Relaxed surfaces of MgZn3Se4 (P-43m)

Miller indices refer to the conventional cell with roughly a = 5.8 Å. A slab's termination, or an adsorbate's site, needn't be the most stable one. Unless it was free, the lattice is the bulk crystal's, which may come from another functional.

A (100) slab (2 Mg, 8 Se and 6 Zn atoms), relaxed in r2SCAN:
16
Lattice="5.7378 0 0 0 5.7378 0 0 0 25.7957" pbc="T T F"
Zn 2.869 0 8.369
Se 4.399 1.637 8.505
Se 1.339 4.1 8.505
Mg 0 0 10
Zn 2.869 2.869 10.036
Se 1.478 1.449 11.501
Se 4.259 4.289 11.501
Zn 2.869 0 12.925
Zn 0 2.869 12.87
Se 4.289 1.478 14.295
Se 1.449 4.259 14.295
Mg 0 0 15.796
Zn 2.869 2.869 15.76
Se 1.637 1.339 17.291
Se 4.1 4.399 17.291
Zn 0 2.869 17.426

A (100) slab with CO added as an adsorbate (1 C, 4 Mg, 1 O, 16 Se and 12 Zn atoms), relaxed in r2SCAN with the first 18 atoms held:
34
Lattice="5.7378 5.7378 0 -5.7378 5.7378 0 0 0 25.7957" pbc="T T F"
Zn -2.869 5.738 7.119
Zn 2.869 5.738 7.119
Se -1.339 1.637 7.255
Se 1.339 4.1 7.255
Se -1.339 7.375 7.255
Se 1.339 9.838 7.255
Mg 0 0 8.75
Mg 0 5.738 8.75
Zn -2.869 2.869 8.786
Zn 2.869 2.869 8.786
Se -1.478 4.289 10.251
Se 4.259 4.289 10.251
Se -4.259 7.187 10.251
Se 1.478 7.187 10.251
Zn 0 2.869 11.62
Zn 0 8.607 11.62
Zn -2.869 5.738 11.675
Zn 2.869 5.738 11.675
Se -1.449 1.477 13.037
Se 1.448 4.264 13.029
Se 1.453 9.992 13.039
Se -1.448 7.215 13.068
Zn -2.857 2.874 14.498
Zn 2.826 2.875 14.507
Mg -5.71 5.756 14.525
Mg -0.012 5.681 14.558
Se -1.671 4.402 16.04
Se 4.12 4.411 16.021
Se -4.135 7.127 16.039
Se 1.634 7.065 16.025
Zn 0.014 8.615 16.124
Zn -0.254 2.657 16.438
C -1.349 1.489 18.058
O 4.045 6.904 19.079

A (100) slab with CO added as an adsorbate (1 C, 4 Mg, 1 O, 16 Se and 12 Zn atoms), relaxed in r2SCAN with the first 18 atoms held:
34
Lattice="5.7378 5.7378 0 -5.7378 5.7378 0 0 0 25.7957" pbc="T T F"
Zn -2.869 5.738 7.119
Zn 2.869 5.738 7.119
Se -1.339 1.637 7.255
Se 1.339 4.1 7.255
Se -1.339 7.375 7.255
Se 1.339 9.838 7.255
Mg 0 0 8.75
Mg 0 5.738 8.75
Zn -2.869 2.869 8.786
Zn 2.869 2.869 8.786
Se -1.478 4.289 10.251
Se 4.259 4.289 10.251
Se -4.259 7.187 10.251
Se 1.478 7.187 10.251
Zn 0 2.869 11.62
Zn 0 8.607 11.62
Zn -2.869 5.738 11.675
Zn 2.869 5.738 11.675
Se -1.45 1.479 13.046
Se 1.447 4.261 13.046
Se -1.45 7.216 13.044
Se 1.449 9.999 13.043
Zn 2.87 2.87 14.504
Mg 0.005 5.747 14.546
Zn 2.865 8.609 14.504
Mg -0.006 11.468 14.544
Se -1.635 4.404 16.037
Se 4.096 4.396 16.041
Se -4.108 7.079 16.035
Se 1.64 7.086 16.039
Zn -0.003 2.872 16.175
Zn -0.009 8.601 16.226
O -1.219 7.3 18.765
C -2.011 6.633 19.214

A (100) slab (4 Mg, 16 Se and 12 Zn atoms), relaxed in r2SCAN with the first 18 atoms held:
32
Lattice="5.7378 5.7378 0 -5.7378 5.7378 0 0 0 25.7957" pbc="T T F"
Zn -2.869 5.738 7.119
Zn 2.869 5.738 7.119
Se -1.339 1.637 7.255
Se 1.339 4.1 7.255
Se -1.339 7.375 7.255
Se 1.339 9.838 7.255
Mg 0 0 8.75
Mg 0 5.738 8.75
Zn -2.869 2.869 8.786
Zn 2.869 2.869 8.786
Se -1.478 4.289 10.251
Se 4.259 4.289 10.251
Se -4.259 7.187 10.251
Se 1.478 7.187 10.251
Zn 0 2.869 11.62
Zn 0 8.607 11.62
Zn -2.869 5.738 11.675
Zn 2.869 5.738 11.675
Se -1.448 1.477 13.043
Se 1.449 4.26 13.043
Se -1.45 7.216 13.043
Se 1.449 9.997 13.044
Mg 0.001 0 14.545
Zn 2.87 2.871 14.505
Mg -0.002 5.736 14.543
Zn 2.868 8.603 14.503
Se -1.64 4.395 16.038
Se 4.105 4.395 16.04
Se -4.101 7.083 16.038
Se 1.637 7.075 16.036
Zn -0.001 2.871 16.172
Zn 0.003 8.604 16.172
